Relaxed point defects in Y4TeO5 (P-3m1)

Each is one defect in a periodic cell, named by the atoms that it adds and removes. Nearby atoms may have rearranged, and its site needn't be the most stable one. Unless it was free, the lattice is the bulk crystal's, which may come from another functional.

O in place of one Y atom (O36Te7Y27, charge -3), loosely relaxed in r2SCAN:
70
Lattice="-7.5751 -6.5602 0 -9.4689 3.2801 0 0 0 -12.9449" pbc="T T T"
O -9.832 -3.165 -12.902
O -11.394 0.01 -12.829
O -9.367 2.94 -12.849
O -5.488 -3.117 -12.749
Y -7.543 -4.392 -11.702
Y -11.381 -4.374 -11.579
Y -9.619 -1.156 -11.564
Y -5.71 -1.127 -11.585
Y -1.783 -1.11 -11.556
Y -13.298 -0.989 -11.555
Y -7.614 2.088 -11.585
O -9.436 -5.46 -11.111
O -15.159 -2.233 -11.098
O -7.672 -2.226 -11.107
O -3.723 -2.075 -10.97
O -5.683 1.063 -11.016
O -11.502 -2.209 -10.94
O -9.472 0.994 -10.911
O -7.576 -4.398 -9.363
O -11.363 -4.423 -9.293
O -9.567 -1.139 -9.28
O -5.749 -1.124 -9.336
O -1.836 -1.052 -9.278
O -13.331 -1.048 -9.313
O -7.583 2.123 -9.304
Y -15.189 -2.272 -8.801
Y -7.688 -2.21 -8.805
Y -3.762 -2.139 -8.75
Y -9.445 -5.456 -8.721
Y -11.435 -2.219 -8.683
Y -9.489 1.063 -8.653
Y -5.699 1.055 -8.739
Te -5.754 -3.327 -6.93
Te -7.566 -6.55 -6.504
Te -13.327 -3.28 -6.507
Te -9.463 -3.33 -6.52
Te -7.577 -0.076 -6.504
Te -11.464 -0.01 -6.474
Te -3.845 -0.048 -6.502
O -5.663 -3.267 -5.002
Y -11.372 -4.378 -4.257
Y -9.518 -1.113 -4.216
Y -1.884 -1.04 -4.201
Y -7.583 2.138 -4.232
Y -5.711 -1.207 -4.15
Y -13.379 -1.062 -4.135
O -11.422 -2.185 -3.677
O -5.681 1.048 -3.694
O -9.51 1.076 -3.677
O -9.678 -5.553 -3.584
O -3.7 -2.134 -3.554
O -14.923 -2.427 -3.508
O -7.663 -1.883 -3.506
O -11.434 -4.346 -1.987
O -9.6 -1.101 -1.875
O -5.671 -1.133 -1.867
O -7.603 2.045 -1.943
O -1.846 -1.081 -1.839
O -13.312 -1.044 -1.828
Y -9.579 -5.449 -1.427
Y -15.133 -2.33 -1.384
Y -11.447 -2.225 -1.395
Y -7.643 -2.117 -1.386
Y -9.476 1.06 -1.38
Y -5.677 1.073 -1.423
Y -3.765 -2.145 -1.325
O -7.595 -4.386 -1.15
O -13.317 -3.385 -0.088
O -3.813 0.082 -0.073
O -7.606 -0.046 -0.004

O in place of one Y atom (O36Te7Y27, charge -5), loosely relaxed in r2SCAN:
70
Lattice="-7.5751 -6.5602 0 -9.4689 3.2801 0 0 0 -12.9449" pbc="T T T"
O -9.655 -2.982 -12.885
O -7.769 -0.063 -12.924
O -9.366 2.937 -12.864
O -5.311 -3.109 -12.846
O -11.246 -0.008 -12.819
Y -7.5 -4.343 -11.722
Y -11.322 -4.261 -11.648
Y -9.448 -1.08 -11.552
Y -5.57 -1.124 -11.647
Y -1.751 -1.112 -11.589
Y -13.189 -0.98 -11.591
Y -7.579 2.163 -11.617
O -9.395 -5.41 -11.166
O -15.117 -2.163 -11.115
O -7.485 -2.211 -11.069
O -5.636 1.111 -11.12
O -11.373 -2.155 -10.911
O -3.665 -2.09 -10.94
O -9.406 1.086 -10.873
O -11.311 -4.382 -9.367
O -7.526 -4.366 -9.36
O -9.4 -1.109 -9.27
O -5.635 -1.052 -9.348
O -13.244 -1.033 -9.308
O -1.812 -1.019 -9.303
O -7.491 2.226 -9.338
Y -9.397 -5.421 -8.771
Y -5.631 1.117 -8.805
Y -11.321 -2.169 -8.691
Y -7.515 -2.2 -8.737
Y -15.117 -2.149 -8.748
Y -3.741 -2.146 -8.703
Y -9.406 1.125 -8.665
Te -7.559 -6.494 -6.559
Te -13.2 -3.303 -6.566
Te -9.413 -3.283 -6.551
Te -3.737 0.066 -6.554
Te -5.671 -3.257 -6.544
Te -11.314 0.047 -6.516
Te -7.499 0.018 -6.547
Y -13.248 -1.16 -4.29
Y -9.411 -1.091 -4.309
Y -7.636 2.294 -4.281
Y -11.18 -4.494 -4.176
Y -5.558 -1.002 -4.198
Y -1.95 -0.935 -4.159
O -3.764 -2.354 -3.793
O -5.786 1.276 -3.814
O -11.33 -2.206 -3.746
O -9.455 1.133 -3.734
O -9.196 -5.364 -3.62
O -14.961 -2.254 -3.572
O -7.524 -1.886 -3.642
O -3.802 0.007 -3.009
O -9.517 -1.054 -2.051
O -11.251 -4.204 -1.892
O -1.741 -1.175 -1.879
O -13.192 -0.994 -1.939
O -7.467 2.155 -1.895
O -5.799 -1.113 -1.804
Y -5.452 1.066 -1.6
Y -9.494 -5.542 -1.52
Y -7.679 -2.139 -1.479
Y -3.786 -2.02 -1.539
Y -15.001 -2.198 -1.421
Y -11.343 -2.078 -1.417
Y -9.338 1.071 -1.417
O -7.517 -4.38 -1.123
O -3.758 0.018 -0.071
O -13.155 -3.153 -0.043

O in place of one Y atom (O36Te7Y27, charge -2, atomic moments summing to 0.7 μB), loosely relaxed in r2SCAN:
70
Lattice="-7.5751 -6.5602 0 -9.4689 3.2801 0 0 0 -12.9449" pbc="T T T"
O -9.744 -3.177 -12.838
O -5.431 -3.091 -12.827
O -11.317 0.01 -12.825
O -9.415 2.921 -12.847
Y -7.579 -4.368 -11.677
Y -11.371 -4.374 -11.574
Y -5.649 -1.119 -11.568
Y -13.287 -1.002 -11.557
Y -7.59 2.155 -11.552
Y -1.782 -1.155 -11.537
Y -9.524 -1.145 -11.541
O -9.441 -5.487 -11.091
O -15.17 -2.174 -11.075
O -7.584 -2.216 -11.101
O -11.461 -2.182 -10.968
O -5.678 1.072 -10.995
O -3.718 -2.126 -10.927
O -9.416 1.006 -10.876
O -11.346 -4.398 -9.306
O -7.579 -4.384 -9.337
O -9.484 -1.155 -9.258
O -13.302 -1.061 -9.28
O -5.696 -1.108 -9.285
O -1.836 -1.079 -9.255
O -7.54 2.208 -9.262
Y -11.396 -2.177 -8.754
Y -9.443 -5.473 -8.748
Y -15.172 -2.177 -8.747
Y -7.572 -2.206 -8.729
Y -3.774 -2.154 -8.712
Y -5.672 1.077 -8.726
Y -9.443 1.095 -8.648
O -7.691 -3.13 -6.754
Te -7.548 -6.435 -6.467
Te -13.121 -3.324 -6.469
Te -9.699 -3.35 -6.458
Te -11.446 0.003 -6.46
Te -7.587 -0.019 -6.46
Te -3.813 -0.024 -6.476
Te -5.497 -3.369 -6.429
Y -5.706 -1.157 -4.2
Y -9.462 -1.143 -4.167
Y -1.876 -1.075 -4.191
Y -7.589 2.187 -4.211
Y -11.363 -4.444 -4.112
Y -13.252 -1.136 -4.108
O -5.699 1.049 -3.655
O -9.482 1.055 -3.666
O -11.366 -2.227 -3.605
O -3.772 -2.204 -3.632
O -7.59 -2.017 -3.565
O -9.655 -5.594 -3.528
O -14.927 -2.333 -3.537
O -11.412 -4.385 -1.864
O -9.51 -1.128 -1.874
O -5.657 -1.112 -1.922
O -1.861 -1.149 -1.882
O -7.598 2.104 -1.944
O -13.23 -1.074 -1.815
Y -9.528 -5.527 -1.374
Y -15.099 -2.288 -1.382
Y -7.565 -2.158 -1.398
Y -9.457 1.053 -1.359
Y -5.718 1.056 -1.369
Y -11.369 -2.223 -1.321
Y -3.785 -2.161 -1.348
O -7.567 -4.411 -1.138
O -13.331 -3.36 -0.022
O -7.548 -0.019 -0.024
O -3.801 -0.008 -0.026

Te in place of one Y atom (O35Te8Y27, charge +1), loosely relaxed in r2SCAN:
70
Lattice="-7.5751 -6.5602 0 -9.4689 3.2801 0 0 0 -12.9449" pbc="T T T"
O -9.765 -3.197 -12.858
O -5.449 -3.069 -12.859
O -11.368 0.015 -12.913
O -9.407 2.981 -12.862
Y -7.58 -4.381 -11.738
Y -11.375 -4.369 -11.585
Y -9.543 -1.19 -11.605
Y -5.66 -1.084 -11.585
Y -1.778 -1.112 -11.597
Y -13.307 -0.979 -11.598
Y -7.577 2.165 -11.587
O -9.42 -5.457 -11.055
O -15.189 -2.156 -11.065
O -7.586 -2.241 -11.069
O -11.499 -2.159 -10.99
O -3.701 -2.086 -10.976
O -9.425 0.965 -10.987
O -5.681 1.093 -10.966
O -11.335 -4.363 -9.28
O -9.505 -1.215 -9.301
O -5.686 -1.126 -9.28
O -1.78 -1.074 -9.288
O -13.344 -1.012 -9.291
O -7.601 2.2 -9.282
O -7.579 -4.379 -9.186
Y -9.466 -5.469 -8.803
Y -15.165 -2.192 -8.806
Y -11.47 -2.168 -8.811
Y -7.575 -2.201 -8.815
Y -3.717 -2.116 -8.799
Y -9.439 0.981 -8.808
Y -5.684 1.09 -8.727
Te -13.246 -3.256 -6.513
Te -11.36 -0.017 -6.524
Te -7.601 -0.006 -6.516
Te -3.779 -0.031 -6.509
Te -9.581 -3.21 -6.422
Te -5.595 -3.214 -6.42
Te -9.472 3.116 -6.417
Te -7.582 -4.382 -4.954
Y -11.389 -4.369 -4.186
Y -13.243 -1.105 -4.154
Y -5.664 -1.064 -4.176
Y -1.91 -1.098 -4.153
Y -7.563 2.161 -4.178
Y -9.462 -1.072 -4.141
O -11.361 -2.169 -3.658
O -3.773 -2.199 -3.662
O -9.488 1.084 -3.656
O -5.678 1.095 -3.68
O -9.595 -5.522 -3.643
O -15.02 -2.279 -3.629
O -7.56 -2.001 -3.612
O -11.4 -4.342 -1.959
O -7.587 2.129 -1.953
O -13.267 -1.081 -1.891
O -9.483 -1.111 -1.878
O -5.621 -1.071 -1.947
O -1.878 -1.084 -1.9
Y -9.546 -5.454 -1.41
Y -15.115 -2.267 -1.407
Y -11.383 -2.192 -1.356
Y -3.774 -2.175 -1.358
Y -7.52 -2.109 -1.399
Y -9.467 1.082 -1.353
Y -5.679 1.096 -1.369
O -7.571 -4.37 -1.178
O -13.338 -3.337 -0.041
O -7.49 -0.045 -0.035
O -3.785 0.099 -0.028

Te in place of one Y atom (O35Te8Y27, charge -1), loosely relaxed in r2SCAN:
70
Lattice="-7.5751 -6.5602 0 -9.4689 3.2801 0 0 0 -12.9449" pbc="T T T"
O -11.421 0.065 -12.884
Y -11.448 -4.25 -11.581
Y -5.621 -1.127 -11.56
Y -13.22 -0.96 -11.564
Y -9.522 -1.177 -11.548
Y -1.872 -1.218 -11.506
Y -7.571 2.017 -11.531
Te -7.569 -5.282 -11.268
O -9.705 -5.528 -11.086
O -14.928 -2.276 -11.085
O -7.567 -1.955 -11.029
O -9.466 0.982 -10.951
O -5.663 1.069 -10.985
O -11.434 -2.139 -10.906
O -3.747 -2.146 -10.871
O -7.569 -4.351 -9.274
O -11.369 -4.355 -9.244
O -13.301 -1.069 -9.218
O -9.509 -1.125 -9.231
O -5.645 -1.094 -9.237
O -1.883 -1.112 -9.215
O -7.549 2.139 -9.247
Y -7.574 -2.155 -8.815
Y -9.511 -5.49 -8.697
Y -15.122 -2.23 -8.691
Y -11.39 -2.178 -8.664
Y -9.465 1.072 -8.685
Y -5.661 1.069 -8.7
Y -3.793 -2.192 -8.628
Te -7.576 -6.546 -6.487
Te -13.272 -3.282 -6.474
Te -9.446 -3.282 -6.494
Te -5.731 -3.286 -6.473
Te -7.571 -0.013 -6.474
Te -3.781 0.009 -6.459
Te -11.342 -0.003 -6.445
Y -11.355 -4.381 -4.274
Y -13.256 -1.068 -4.252
Y -7.574 2.212 -4.25
Y -7.579 -4.37 -4.213
Y -9.46 -1.105 -4.234
Y -5.717 -1.1 -4.241
Y -1.876 -1.08 -4.226
O -9.449 -5.459 -3.669
O -11.357 -2.197 -3.726
O -3.793 -2.15 -3.71
O -15.159 -2.15 -3.67
O -9.448 1.09 -3.694
O -5.7 1.09 -3.715
O -7.607 -2.22 -3.645
O -11.36 -4.418 -2.046
O -13.252 -1.086 -2.008
O -9.461 -1.088 -1.953
O -5.765 -1.105 -2.001
O -1.853 -1.064 -1.97
O -7.567 2.251 -1.999
O -7.576 -4.371 -1.884
Y -9.516 -5.457 -1.367
Y -11.387 -2.239 -1.442
Y -15.103 -2.149 -1.372
Y -3.805 -2.135 -1.417
Y -9.425 1.094 -1.419
Y -5.689 1.083 -1.423
Y -7.593 -2.205 -1.326
O -13.154 -3.336 -0.102
O -3.868 -0.053 -0.129
O -7.576 0.142 -0.086
O -9.823 -3.141 -0.047
O -5.337 -3.113 -0.03
O -9.444 3.098 -0.049

Te in place of one Y atom (O35Te8Y27, charge -3), loosely relaxed in r2SCAN:
70
Lattice="-7.5751 -6.5602 0 -9.4689 3.2801 0 0 0 -12.9449" pbc="T T T"
O -9.771 -3.188 -12.934
O -11.331 0.076 -12.86
O -9.394 2.837 -12.868
O -5.333 -2.944 -12.841
Y -11.376 -4.365 -11.62
Y -7.549 -4.39 -11.619
Y -9.514 -1.127 -11.57
Y -5.672 -1.101 -11.563
Y -13.26 -0.908 -11.576
Y -7.603 2.148 -11.574
Y -1.759 -1.139 -11.542
O -9.425 -5.469 -11.098
O -15.111 -2.173 -11.138
O -7.59 -2.237 -11.064
O -11.47 -2.16 -11.029
O -5.699 1.084 -11.046
O -3.707 -2.055 -10.908
O -9.413 1.009 -10.892
O -11.384 -4.405 -9.373
O -7.544 -4.401 -9.299
O -9.496 -1.125 -9.321
O -5.718 -1.085 -9.298
O -1.824 -1.072 -9.263
O -13.319 -1.016 -9.314
O -7.555 2.223 -9.303
Y -9.449 -5.453 -8.752
Y -11.422 -2.183 -8.795
Y -5.689 1.094 -8.76
Y -15.16 -2.166 -8.719
Y -7.604 -2.222 -8.73
Y -3.794 -2.142 -8.677
Y -9.452 1.088 -8.662
Te -9.581 -3.238 -6.74
Te -7.577 -6.499 -6.487
Te -13.284 -3.284 -6.546
Te -5.744 -3.277 -6.502
Te -11.38 -0.025 -6.52
Te -7.564 -0.025 -6.52
Te -3.775 0.043 -6.538
Y -11.322 -4.297 -4.326
Y -9.484 -1.173 -4.282
Y -1.848 -1.156 -4.293
Y -13.333 -1.088 -4.252
Y -5.594 -1.054 -4.293
Y -7.582 2.168 -4.278
Te -8.249 -3.982 -3.82
O -5.637 1.116 -3.757
O -9.673 -5.666 -3.667
O -3.754 -2.187 -3.706
O -11.449 -2.119 -3.739
O -9.476 1.024 -3.732
O -14.869 -2.392 -3.559
O -7.476 -1.89 -3.625
O -11.372 -4.348 -2.052
O -9.504 -1.126 -1.963
O -5.624 -1.066 -1.981
O -1.84 -1.09 -1.956
O -7.584 2.044 -1.985
O -13.242 -1.037 -1.865
Y -5.629 1.1 -1.469
Y -9.506 -5.43 -1.4
Y -15.035 -2.34 -1.398
Y -11.363 -2.224 -1.444
Y -7.556 -2.142 -1.376
Y -3.758 -2.127 -1.407
Y -9.471 1.045 -1.418
O -7.41 -4.443 -0.859
O -13.279 -3.41 -0.145
O -3.757 0.141 -0.1
O -7.611 -0.14 -0.021

Te in place of one Y atom (O35Te8Y27, charge -5), loosely relaxed in r2SCAN:
70
Lattice="-7.5751 -6.5602 0 -9.4689 3.2801 0 0 0 -12.9449" pbc="T T T"
O -5.397 -3.072 -12.876
O -9.85 -3.215 -12.827
O -11.448 -0.079 -12.825
O -9.445 2.753 -12.85
Y -7.58 -4.376 -11.668
Y -11.34 -4.432 -11.605
Y -9.636 -1.213 -11.579
Y -1.785 -1.172 -11.587
Y -5.608 -1.096 -11.62
Y -13.304 -1.04 -11.584
Y -7.62 2.132 -11.635
O -7.597 -2.19 -11.179
O -9.403 -5.513 -11.059
O -15.197 -2.202 -11.084
O -5.684 1.086 -11.05
O -3.733 -2.133 -10.954
O -11.505 -2.243 -10.945
O -9.439 0.922 -10.93
O -5.707 -1.107 -9.365
O -11.344 -4.472 -9.342
O -7.575 -4.384 -9.322
O -9.504 -1.207 -9.32
O -13.305 -1.087 -9.326
O -1.822 -1.119 -9.301
O -7.575 2.161 -9.337
Y -7.584 -2.245 -8.777
Y -5.69 1.063 -8.788
Y -9.428 -5.503 -8.727
Y -11.413 -2.259 -8.725
Y -15.18 -2.203 -8.747
Y -3.774 -2.197 -8.733
Y -9.452 1.033 -8.707
Te -5.649 -3.284 -6.656
Te -13.292 -3.344 -6.589
Te -9.478 -3.294 -6.635
Te -7.557 -0.097 -6.573
Te -3.82 -0.013 -6.563
Te -11.338 -0.06 -6.532
Te -9.438 3.268 -6.518
Y -11.283 -4.31 -4.294
Y -13.296 -1.117 -4.309
Y -1.948 -1.096 -4.309
Y -9.377 -1.109 -4.18
Y -5.718 -1.085 -4.215
Y -7.574 1.96 -4.248
Te -7.496 -3.594 -3.784
O -5.519 1.15 -3.791
O -14.702 -2.56 -3.692
O -3.78 -2.206 -3.732
O -11.358 -2.126 -3.71
O -9.636 1.101 -3.749
O -9.831 -5.702 -3.607
O -7.558 -0.358 -3.187
O -11.416 -4.341 -1.963
O -13.257 -1.053 -1.982
O -7.629 2.184 -1.977
O -1.861 -1.155 -1.888
O -5.497 -1.076 -1.887
O -9.58 -1.167 -1.77
Y -15.117 -2.202 -1.57
Y -9.563 -5.495 -1.459
Y -9.409 1.035 -1.48
Y -5.748 1.091 -1.538
Y -11.447 -2.236 -1.404
Y -3.734 -2.218 -1.422
Y -7.508 -1.965 -1.354
O -7.599 -4.526 -0.886
O -13.37 -3.256 -0.116
O -7.457 0.059 -0.087
O -3.709 0.08 0

Y in place of one O atom (O34Te7Y29, charge +1), relaxed in r2SCAN:
70
Lattice="-7.5751 -6.5602 0 -9.4689 3.2801 0 0 0 -12.9449" pbc="T T T"
O -13.262 -3.102 -12.864
O -11.175 -0.304 -12.889
O -9.734 -3.312 -12.836
Y -1.789 -1.145 -11.642
Y -5.687 -1.042 -11.583
Y -11.473 -4.351 -11.453
Y -7.578 -4.36 -11.515
Y -9.521 -1.23 -11.472
Y -13.175 -1.075 -11.479
Y -7.537 2.28 -11.501
O -9.478 -5.518 -11.117
O -3.723 -2.132 -11.126
O -9.39 1.053 -11.085
O -7.556 -2.217 -11.018
O -15.143 -2.102 -10.977
O -5.771 1.118 -10.932
O -11.401 -2.218 -10.823
O -7.611 -4.38 -9.27
O -5.66 -1.104 -9.305
O -1.84 -1.116 -9.311
O -7.602 2.254 -9.253
O -11.366 -4.428 -9.228
O -9.454 -1.117 -9.238
O -13.249 -1.034 -9.238
Y -9.468 -5.506 -8.737
Y -7.554 -2.193 -8.702
Y -15.148 -2.136 -8.683
Y -3.757 -2.146 -8.749
Y -9.45 1.084 -8.734
Y -5.733 1.09 -8.679
Y -11.368 -2.22 -8.62
Te -17.004 -3.283 -6.503
Te -9.443 -3.285 -6.469
Te -5.646 -3.248 -6.478
Te -11.343 -0.064 -6.507
Te -7.604 -0.014 -6.485
Te -3.851 0.046 -6.547
Te -13.269 -3.284 -6.449
Y -1.996 -1.13 -4.585
Y -7.562 -4.345 -4.342
Y -5.717 -1.038 -4.268
Y -7.516 2.047 -4.275
Y -11.301 -4.333 -4.24
Y -13.249 -1.09 -4.242
Y -9.392 -1.044 -4.205
O -5.581 1.162 -3.756
O -7.497 -2.303 -3.727
O -11.366 -2.144 -3.713
O -3.698 -2.128 -3.673
O -9.43 -5.639 -3.509
O -15.24 -2.232 -3.542
O -9.722 1.278 -3.447
Y -0.138 -0.068 -2.237
O -11.521 -4.283 -2.005
O -9.428 -1.367 -1.975
O -5.573 -1.114 -2.027
O -13.148 -0.974 -1.999
O -7.635 -4.432 -1.809
O -7.654 2.25 -1.848
Y -7.423 -2.211 -1.484
Y -5.791 1.035 -1.483
Y -11.378 -2.167 -1.385
Y -3.762 -2.128 -1.404
Y -14.879 -1.981 -1.226
Y -9.275 0.609 -1.204
Y -9.881 -5.216 -1.084
O -1.823 -1.009 -1.124
O -5.569 -3.211 -0.1
O -7.484 -0.174 -0.078
O -4.082 0.286 -0.026

Y in place of one O atom (O34Te7Y29, charge +3), loosely relaxed in r2SCAN:
70
Lattice="-7.5751 -6.5602 0 -9.4689 3.2801 0 0 0 -12.9449" pbc="T T T"
O -9.728 -3.349 -12.9
O -13.186 -3.022 -12.896
O -11.172 -0.207 -12.895
Y -7.62 -4.384 -11.508
Y -5.684 -1.092 -11.546
Y -1.857 -1.126 -11.52
Y -7.56 2.244 -11.517
Y -11.426 -4.317 -11.443
Y -9.484 -1.179 -11.438
Y -13.169 -1.071 -11.441
O -9.503 -5.507 -11.037
O -7.558 -2.239 -11.02
O -15.165 -2.132 -11.031
O -3.749 -2.148 -11.039
O -9.418 1.086 -11.046
O -5.738 1.108 -11.03
O -11.359 -2.19 -10.829
O -7.61 -4.392 -9.263
O -5.678 -1.093 -9.285
O -1.861 -1.115 -9.271
O -7.577 2.227 -9.27
O -11.385 -4.4 -9.218
O -13.263 -1.063 -9.217
O -9.435 -1.099 -9.216
Y -9.484 -5.491 -8.697
Y -15.163 -2.165 -8.695
Y -7.556 -2.208 -8.688
Y -3.779 -2.163 -8.695
Y -9.446 1.093 -8.7
Y -5.712 1.088 -8.693
Y -11.362 -2.19 -8.61
Te -13.252 -3.283 -6.465
Te -9.479 -3.291 -6.456
Te -5.656 -3.269 -6.479
Te -11.345 -0.001 -6.461
Te -7.586 -0.018 -6.483
Te -3.809 0.034 -6.483
Te -0.002 -0.002 -6.472
Y -7.569 -4.3 -4.368
Y -1.953 -1.126 -4.39
Y -7.514 2.151 -4.385
Y -11.371 -4.367 -4.265
Y -13.242 -1.085 -4.266
Y -9.468 -1.103 -4.269
Y -5.678 -1.09 -4.302
O -11.363 -2.188 -3.725
O -7.542 -2.225 -3.701
O -3.759 -2.132 -3.692
O -5.74 1.09 -3.694
O -9.401 -5.534 -3.533
O -15.222 -2.241 -3.537
O -9.471 1.194 -3.53
Y -9.467 3.279 -2.181
O -11.562 -4.318 -2.019
O -9.419 -1.295 -2.025
O -5.679 -1.094 -2.037
O -13.106 -0.947 -2.015
O -7.58 -4.438 -1.772
O -1.825 -1.068 -1.682
O -7.636 2.224 -1.706
Y -11.361 -2.189 -1.384
Y -7.475 -2.233 -1.429
Y -3.799 -2.079 -1.418
Y -5.77 1.029 -1.42
Y -9.886 -5.277 -1.18
Y -14.775 -1.924 -1.184
Y -9.434 0.628 -1.173
O -5.524 -3.202 -0.098
O -7.592 -0.2 -0.094
O -3.949 0.113 -0.091

Y in place of one O atom (O34Te7Y29, charge +5), loosely relaxed in r2SCAN:
70
Lattice="-7.5751 -6.5602 0 -9.4689 3.2801 0 0 0 -12.9449" pbc="T T T"
Y 0 -0.001 -12.939
O -13.027 -3.223 -12.828
O -9.628 -3.107 -12.828
O -11.428 -0.225 -12.832
O -9.239 -5.649 -11.744
O -15.427 -2.293 -11.74
O -9.425 1.385 -11.745
Y -7.634 -3.975 -11.612
Y -2.207 -1.343 -11.614
Y -7.203 2.044 -11.613
Y -11.29 -4.274 -11.539
Y -13.205 -1.206 -11.536
Y -9.589 -1.078 -11.537
Y -5.679 -1.093 -11.544
O -3.93 -2.326 -10.944
O -7.623 -1.99 -10.942
O -5.49 1.039 -10.946
O -11.36 -2.186 -10.826
O -7.599 -4.375 -9.403
O -1.88 -1.113 -9.402
O -7.566 2.208 -9.401
O -11.192 -4.435 -9.31
O -13.395 -1.214 -9.308
O -9.502 -0.914 -9.308
O -5.679 -1.093 -9.22
Y -3.838 -2.246 -8.667
Y -7.6 -2.118 -8.667
Y -5.611 1.077 -8.668
Y -9.425 -5.509 -8.642
Y -15.21 -2.207 -8.642
Y -11.363 -2.19 -8.642
Y -9.46 1.15 -8.641
Te -13.283 -3.275 -6.497
Te -9.467 -3.304 -6.496
Te -5.695 -3.288 -6.481
Te -11.339 0.019 -6.494
Te -7.579 0.029 -6.483
Te -3.774 -0.012 -6.482
Te -9.463 3.271 -6.495
Y -11.434 -4.356 -4.303
Y -7.586 -4.434 -4.348
Y -9.444 -1.165 -4.303
Y -5.679 -1.092 -4.328
Y -1.83 -1.074 -4.348
Y -13.204 -1.036 -4.303
Y -7.62 2.23 -4.347
O -11.364 -2.188 -3.752
O -7.54 -2.374 -3.664
O -3.641 -2.064 -3.663
O -5.859 1.157 -3.662
O -9.473 -5.493 -3.57
O -15.172 -2.172 -3.571
O -9.443 1.102 -3.569
O -5.682 -1.094 -2.145
O -11.551 -4.322 -2.026
O -9.421 -1.285 -2.032
O -13.117 -0.958 -2.03
Y -9.834 -5.326 -1.361
Y -11.363 -2.187 -1.428
Y -7.457 -2.2 -1.437
Y -3.838 -2.079 -1.436
Y -14.843 -1.942 -1.361
Y -9.411 0.702 -1.358
Y -5.751 0.994 -1.435
O -7.619 -4.674 -1.196
O -1.612 -0.982 -1.196
O -7.809 2.372 -1.189
O -7.419 -0.179 -0.15
O -5.61 -3.058 -0.147
O -4.018 -0.055 -0.144

Y in place of one O atom (O34Te7Y29, charge -1), loosely relaxed in r2SCAN:
70
Lattice="-7.5751 -6.5602 0 -9.4689 3.2801 0 0 0 -12.9449" pbc="T T T"
O -11.359 0 -12.917
Y -11.405 -4.315 -11.613
Y -1.91 -1.156 -11.615
Y -13.212 -1.077 -11.609
Y -9.521 -1.052 -11.614
Y -5.601 -1.085 -11.612
Y -7.597 2.124 -11.614
Y -7.576 -4.362 -11.326
O -9.559 -5.52 -11.167
O -15.073 -2.239 -11.154
O -7.573 -2.069 -11.163
O -11.337 -2.178 -11.055
O -9.491 1.126 -11.053
O -5.678 1.092 -11.101
O -3.796 -2.226 -11.048
O -11.475 -4.359 -9.342
O -13.107 -1.156 -9.339
O -2.022 -1.197 -9.344
O -5.601 -0.997 -9.342
O -9.501 -0.926 -9.345
O -7.523 2.086 -9.343
Y -9.709 -5.612 -8.923
Y -14.919 -2.323 -8.907
Y -7.583 -1.895 -8.927
Y -3.887 -2.304 -8.761
Y -11.221 -2.214 -8.767
Y -9.518 1.246 -8.772
Y -5.678 1.09 -8.717
Y -7.579 -4.349 -7.751
Te -11.366 0.001 -6.452
Te -13.264 -3.275 -6.446
Te -7.587 -0.017 -6.448
Te -3.777 -0.001 -6.437
Te -9.608 -3.21 -6.322
Te -5.536 -3.214 -6.324
Te -9.46 3.151 -6.327
Y -11.361 -4.41 -4.162
Y -13.232 -1.113 -4.158
Y -9.464 -1.068 -4.161
Y -5.709 -1.081 -4.175
Y -1.916 -1.102 -4.164
Y -7.546 2.206 -4.175
Y -7.574 -4.371 -4.116
O -9.453 -5.483 -3.601
O -15.146 -2.164 -3.605
O -11.351 -2.214 -3.624
O -7.597 -2.193 -3.606
O -3.813 -2.19 -3.631
O -9.456 1.114 -3.633
O -5.682 1.089 -3.63
O -11.345 -4.422 -1.907
O -7.576 -4.372 -1.877
O -13.234 -1.105 -1.901
O -9.473 -1.071 -1.905
O -5.731 -1.092 -1.922
O -1.914 -1.11 -1.907
O -7.543 2.226 -1.928
Y -11.343 -2.226 -1.367
Y -3.831 -2.186 -1.372
Y -9.442 1.133 -1.373
Y -5.688 1.088 -1.357
Y -9.444 -5.488 -1.304
Y -15.148 -2.164 -1.306
Y -7.6 -2.196 -1.304
O -3.851 -0.101 -0.051
O -7.615 0.106 -0.061
O -9.467 3.201 -0.063
O -13.165 -3.294 -0.047
O -9.53 -3.236 -0.042
O -5.618 -3.246 -0.044
